Relaxed point defects in Y3AlO6 (Cmc21)

Each is one defect in a periodic cell, named by the atoms that it adds and removes. Nearby atoms may have rearranged, and its site needn't be the most stable one. Unless it was free, the lattice is the bulk crystal's, which may come from another functional.

One interstitial O atom (Al8O49Y24, charge -2), loosely relaxed in r2SCAN:
81
Lattice="-8.8177 0 5.3545 -8.8177 0 -5.3545 0 -11.0506 0" pbc="T T T"
Y -8.824 -9.906 -5.337
Al -8.896 -3.399 -4.947
O -8.875 -5.054 -4.303
O -7.55 -2.648 -4.089
O -8.867 -7.886 -4.015
O -10.219 -2.657 -4.03
O -7.454 -10.917 -3.883
O -10.272 -10.894 -3.839
Y -4.448 -6.728 -2.682
Y -8.883 -1.169 -2.672
Y -7.027 -4.271 -2.499
Y -11.582 -9.943 -2.393
Y -6.139 -9.942 -2.43
Y -10.533 -4.412 -2.443
Al -8.862 -7.688 -2.267
Al -4.237 -2.041 -2.291
Al -13.253 -2.181 -2.23
O -8.905 -6.056 -1.588
O -13.286 -0.539 -1.548
O -10.195 -8.458 -1.386
O -7.492 -8.419 -1.411
O -8.777 -3.231 -1.381
O -11.912 -2.958 -1.374
O -14.616 -2.944 -1.391
O -5.694 -2.887 -1.43
O -4.64 -0.468 -1.378
O -13.289 -8.727 -1.32
O -4.45 -8.713 -1.308
O -11.851 -5.759 -1.23
O -3.048 -5.75 -1.234
O -14.69 -5.734 -1.236
O -5.864 -5.7 -1.236
O -3.107 -3.021 -1.186
O -10.283 -0.229 -1.181
O -7.469 -0.216 -1.232
Y -8.802 -9.911 -0.043
Y -13.269 -4.413 -0.019
Y -4.453 -4.394 -0.014
Y -10.565 -6.753 0.229
Y -15.991 -6.706 0.219
Y -7.151 -6.708 0.206
Y -1.755 -6.737 0.204
Y -14.976 -1.212 0.22
Y -6.139 -1.225 0.209
Y -2.74 -1.182 0.245
Al -13.318 -8.931 0.432
Al -4.433 -8.939 0.443
Al -8.762 -3.474 0.368
Y -11.554 -1.236 0.366
O -8.779 -5.114 1.05
O -13.377 -10.569 1.106
O -4.411 -10.554 1.192
O -10.118 -2.763 1.18
O -14.661 -8.175 1.303
O -11.964 -8.187 1.289
O -5.806 -8.194 1.289
O -3.096 -8.171 1.32
O -8.836 -7.881 1.334
O -7.449 -2.721 1.272
O -13.424 -2.513 1.311
O -7.416 -10.936 1.441
O -10.124 -10.658 1.415
O -14.669 -5.412 1.432
O -4.435 -2.365 1.375
O -11.841 -5.391 1.453
O -5.858 -5.4 1.466
O -3.031 -5.382 1.458
O -11.587 -1.19 2.503
Y -4.452 -6.713 2.661
Y -9.017 -1.136 2.652
Y -11.591 -10.044 2.897
Y -6.165 -9.94 2.898
Y -7.168 -4.375 2.888
Y -10.601 -4.34 2.91
Al -8.871 -7.704 3.089
O -8.862 -6.042 3.749
O -10.214 -8.428 3.976
O -7.508 -8.436 3.968
O -8.896 -3.188 4.008
O -7.458 -0.211 4.119
O -10.186 -0.107 4.272

One interstitial O atom (Al8O49Y24), loosely relaxed in r2SCAN:
81
Lattice="-8.8177 0 5.3545 -8.8177 0 -5.3545 0 -11.0506 0" pbc="T T T"
Y -8.782 -9.893 -5.314
Al -8.837 -3.366 -4.903
O -8.827 -5.012 -4.233
O -8.804 -7.863 -3.964
O -10.172 -2.616 -4.016
O -7.484 -2.63 -4.025
O -10.218 -10.854 -3.868
O -7.377 -10.869 -3.858
Y -8.824 -1.121 -2.653
Y -4.411 -6.655 -2.649
Y -11.545 -9.869 -2.45
Y -10.519 -4.331 -2.419
Y -7.118 -4.343 -2.429
Y -6.175 -9.817 -2.345
Al -13.232 -2.153 -2.276
Al -8.846 -7.64 -2.217
Al -4.414 -2.116 -2.22
O -13.235 -0.478 -1.779
O -8.846 -5.992 -1.553
O -13.227 -8.57 -1.4
O -14.571 -2.88 -1.357
O -11.89 -2.879 -1.359
O -5.776 -2.891 -1.373
O -3.049 -2.888 -1.375
O -4.408 -8.645 -1.304
O -10.187 -8.399 -1.343
O -7.506 -8.368 -1.313
O -8.816 -3.148 -1.297
O -4.417 -0.56 -1.326
O -14.64 -5.674 -1.195
O -11.813 -5.671 -1.196
O -5.829 -5.69 -1.201
O -2.991 -5.689 -1.201
O -10.251 -0.165 -1.192
O -7.435 -0.147 -1.174
Y -8.858 -9.894 0.037
Y -13.23 -4.376 0.019
Y -4.411 -4.357 -0.002
Y -15.943 -6.669 0.247
Y -10.507 -6.667 0.246
Y -14.958 -1.21 0.241
Y -11.504 -1.21 0.243
Al -13.225 -8.751 0.333
Y -7.129 -6.661 0.265
Y -1.691 -6.657 0.267
Y -6.106 -1.152 0.259
Y -2.72 -1.15 0.259
O -13.229 -10.555 0.397
Al -4.409 -8.851 0.447
Al -8.804 -3.367 0.452
O -4.406 -10.481 1.126
O -8.815 -5.014 1.122
O -14.568 -8.174 1.302
O -11.88 -8.173 1.298
O -5.766 -8.107 1.309
O -3.054 -8.104 1.31
O -10.158 -2.631 1.329
O -7.47 -2.617 1.34
O -4.414 -2.384 1.334
O -8.832 -7.865 1.393
O -13.232 -2.385 1.37
O -10.26 -10.87 1.494
O -7.421 -10.854 1.486
O -14.642 -5.363 1.483
O -11.814 -5.363 1.482
O -5.83 -5.306 1.472
O -2.994 -5.304 1.472
O -13.229 -10.803 1.871
Y -4.41 -6.619 2.666
Y -8.817 -1.121 2.702
Y -6.094 -9.871 2.905
Y -10.522 -4.341 2.927
Y -7.121 -4.334 2.938
Y -11.454 -9.811 3.007
Al -8.788 -7.64 3.139
O -8.787 -5.992 3.802
O -10.127 -8.366 4.045
O -7.448 -8.399 4.013
O -8.823 -3.146 4.057
O -7.395 -0.163 4.162
O -10.207 -0.146 4.18

One interstitial O atom (Al8O49Y24, charge +2), loosely relaxed in r2SCAN:
81
Lattice="-8.8177 0 5.3545 -8.8177 0 -5.3545 0 -11.0506 0" pbc="T T T"
Y -8.83 -9.916 -5.239
Al -8.812 -3.45 -4.855
O -8.818 -5.084 -4.17
O -10.144 -2.687 -3.979
O -7.478 -2.706 -3.969
O -8.818 -7.907 -3.89
O -10.247 -10.909 -3.809
O -7.397 -10.922 -3.809
Y -4.406 -6.684 -2.623
Y -13.226 -6.641 -2.629
Y -8.829 -1.162 -2.587
Y -10.495 -4.376 -2.397
Y -7.114 -4.383 -2.373
Al -13.225 -2.204 -2.407
Y -6.18 -9.862 -2.341
Y -11.404 -9.781 -2.322
Al -4.408 -2.118 -2.303
Al -8.792 -7.644 -2.151
O -4.409 -0.372 -1.985
O -8.799 -6.004 -1.484
O -14.573 -2.764 -1.462
O -11.878 -2.765 -1.461
O -5.748 -2.856 -1.392
O -3.068 -2.856 -1.393
O -4.406 -8.691 -1.297
O -13.226 -8.57 -1.349
O -7.463 -8.41 -1.266
O -10.129 -8.372 -1.244
O -5.826 -5.729 -1.16
O -2.989 -5.726 -1.16
O -8.822 -3.175 -1.237
O -14.647 -5.655 -1.149
O -11.802 -5.656 -1.149
O -7.422 -0.172 -1.132
O -10.206 -0.15 -1.129
O -13.222 -0.163 -0.863
Y -4.409 -4.421 -0.002
Y -8.804 -9.914 0.12
Y -13.225 -4.397 0.069
Y -15.953 -6.685 0.31
Y -10.497 -6.685 0.312
Y -7.124 -6.708 0.312
Y -1.69 -6.708 0.308
Y -15.038 -1.283 0.294
Y -11.416 -1.282 0.294
Y -6.219 -1.299 0.263
Y -2.596 -1.298 0.263
Al -4.406 -8.881 0.429
Al -13.225 -8.798 0.366
O -13.219 -10.652 0.537
Al -8.823 -3.45 0.5
O -4.408 -10.768 0.691
O -8.816 -5.084 1.184
O -4.408 -2.471 1.238
O -14.567 -8.246 1.337
O -11.883 -8.246 1.338
O -5.751 -8.244 1.343
O -3.062 -8.243 1.343
O -13.227 -2.399 1.306
O -10.156 -2.706 1.385
O -7.49 -2.687 1.377
O -10.237 -10.924 1.545
O -7.385 -10.909 1.546
O -8.816 -7.905 1.464
O -14.631 -5.386 1.523
O -11.819 -5.385 1.522
O -5.822 -5.376 1.513
O -2.993 -5.376 1.513
O -4.407 -0.021 2.18
Y -8.804 -1.161 2.766
Y -11.452 -9.862 3.012
Y -6.228 -9.782 3.033
Y -10.519 -4.384 2.981
Y -7.138 -4.378 2.958
Al -8.841 -7.644 3.202
O -8.833 -6.005 3.871
O -10.169 -8.41 4.088
O -7.503 -8.372 4.109
O -8.811 -3.175 4.117
O -10.212 -0.174 4.22
O -7.426 -0.151 4.224

One interstitial O atom (Al8O49Y24, charge -1, atomic moments summing to 0.9 μB), loosely relaxed in r2SCAN:
81
Lattice="-8.8177 0 5.3545 -8.8177 0 -5.3545 0 -11.0506 0" pbc="T T T"
Y -8.824 -9.893 -5.313
Al -8.885 -3.401 -4.95
O -8.866 -5.053 -4.296
O -10.219 -2.656 -4.051
O -7.536 -2.651 -4.092
O -8.869 -7.886 -4.004
O -7.447 -10.922 -3.879
O -10.274 -10.893 -3.824
Y -4.444 -6.711 -2.681
Y -8.878 -1.178 -2.675
Y -7.059 -4.295 -2.497
Y -11.598 -9.936 -2.395
Y -6.153 -9.926 -2.423
Y -10.53 -4.41 -2.447
Al -8.874 -7.701 -2.255
Al -4.317 -2.039 -2.305
Al -13.26 -2.184 -2.247
O -8.901 -6.065 -1.58
O -13.276 -0.545 -1.555
O -10.211 -8.471 -1.376
O -7.518 -8.444 -1.383
O -8.781 -3.228 -1.384
O -11.914 -2.956 -1.39
O -14.614 -2.947 -1.395
O -5.715 -2.885 -1.429
O -4.61 -0.459 -1.432
O -13.294 -8.735 -1.302
O -4.452 -8.701 -1.301
O -3.077 -2.931 -1.306
O -11.851 -5.756 -1.235
O -14.688 -5.736 -1.235
O -5.867 -5.701 -1.236
O -3.037 -5.698 -1.237
O -10.291 -0.238 -1.181
O -7.481 -0.207 -1.22
Y -8.84 -9.931 -0.024
Y -13.263 -4.421 -0.023
Y -4.452 -4.379 -0.026
Y -10.569 -6.769 0.221
Y -15.989 -6.718 0.221
Y -7.157 -6.719 0.21
Y -1.751 -6.721 0.207
Y -14.971 -1.206 0.212
Y -6.142 -1.202 0.214
Y -11.556 -1.287 0.294
Y -2.732 -1.162 0.269
Al -8.761 -3.474 0.364
Al -13.304 -8.95 0.45
Al -4.443 -8.928 0.45
O -13.338 -10.591 1.139
O -8.776 -5.113 1.061
O -4.427 -10.558 1.167
O -10.133 -2.781 1.16
O -14.652 -8.186 1.314
O -11.95 -8.206 1.314
O -5.809 -8.186 1.302
O -3.099 -8.166 1.32
O -8.854 -7.913 1.34
O -7.454 -2.707 1.272
O -13.379 -2.471 1.306
O -10.238 -10.778 1.439
O -14.667 -5.407 1.43
O -11.838 -5.407 1.444
O -5.841 -5.384 1.445
O -4.433 -2.366 1.353
O -7.459 -10.93 1.456
O -3.031 -5.37 1.45
O -11.448 -1.232 2.56
Y -4.448 -6.708 2.655
Y -8.974 -1.161 2.689
Y -6.169 -9.922 2.897
Y -10.552 -4.376 2.867
Y -7.153 -4.382 2.88
Y -11.593 -9.966 2.961
Al -8.875 -7.697 3.092
O -8.869 -6.033 3.74
O -10.231 -8.405 3.974
O -7.522 -8.439 3.977
O -8.879 -3.182 4.003
O -7.454 -0.201 4.127
O -10.186 -0.076 4.285

One interstitial O atom (Al8O49Y24, charge +1, atomic moments summing to 0.9 μB), loosely relaxed in r2SCAN:
81
Lattice="-8.8177 0 5.3545 -8.8177 0 -5.3545 0 -11.0506 0" pbc="T T T"
Al -8.829 -3.414 -4.966
O -8.827 -5.046 -4.264
O -10.18 -2.66 -4.078
O -7.489 -2.653 -4.115
O -8.83 -7.892 -4.004
O -10.301 -10.884 -3.922
O -7.496 -10.824 -3.886
Y -8.999 -1.216 -2.76
Y -6.062 -9.776 -2.529
Y -7.11 -4.332 -2.456
Y -11.56 -9.873 -2.449
Y -10.511 -4.397 -2.442
Al -8.836 -7.684 -2.253
Al -13.185 -2.146 -2.216
Al -4.375 -2.128 -2.231
O -6.795 -1.068 -2.208
O -8.816 -6.033 -1.584
O -13.187 -0.5 -1.543
O -4.276 -0.502 -1.504
O -7.504 -8.474 -1.375
O -10.195 -8.409 -1.365
O -14.556 -2.879 -1.367
O -11.832 -2.891 -1.358
O -3.032 -2.92 -1.377
O -13.251 -8.691 -1.336
O -4.433 -8.685 -1.327
O -8.82 -3.158 -1.338
O -5.689 -2.922 -1.306
O -14.648 -5.685 -1.215
O -11.829 -5.696 -1.217
O -5.829 -5.693 -1.231
O -2.985 -5.707 -1.223
O -10.198 -0.153 -1.214
O -7.281 -0.177 -1.197
Y -8.916 -9.837 0.05
Y -13.233 -4.373 -0.004
Y -4.381 -4.415 0
Y -15.957 -6.667 0.227
Y -10.525 -6.67 0.228
Y -7.121 -6.678 0.22
Y -1.713 -6.71 0.235
Y -14.944 -1.175 0.242
Y -11.526 -1.178 0.236
Y -2.701 -1.181 0.173
Al -13.223 -8.883 0.412
Al -4.443 -8.907 0.429
Al -8.805 -3.37 0.417
Y -5.999 -1.211 0.366
O -13.277 -10.516 1.131
O -4.466 -10.548 1.136
O -8.807 -5.02 1.084
O -11.875 -8.152 1.297
O -3.082 -8.174 1.298
O -14.574 -8.126 1.294
O -5.787 -8.147 1.3
O -10.145 -2.614 1.299
O -7.448 -2.627 1.301
O -7.417 -10.875 1.386
O -8.841 -7.882 1.35
O -4.365 -2.367 1.387
O -13.229 -2.333 1.371
O -10.258 -10.865 1.462
O -5.823 -5.351 1.452
O -2.992 -5.374 1.466
O -14.643 -5.337 1.458
O -11.814 -5.338 1.454
Y -4.425 -6.667 2.672
Y -13.215 -6.636 2.666
Y -8.818 -1.144 2.662
Y -11.536 -9.878 2.928
Y -6.134 -9.847 2.9
Y -10.503 -4.36 2.899
Y -7.105 -4.347 2.903
Al -8.834 -7.653 3.102
O -8.825 -6.011 3.769
O -10.18 -8.411 3.979
O -7.489 -8.405 3.978
O -8.817 -3.165 4
O -10.197 -0.162 4.122
O -7.394 -0.152 4.127
Y -8.855 -9.88 5.326
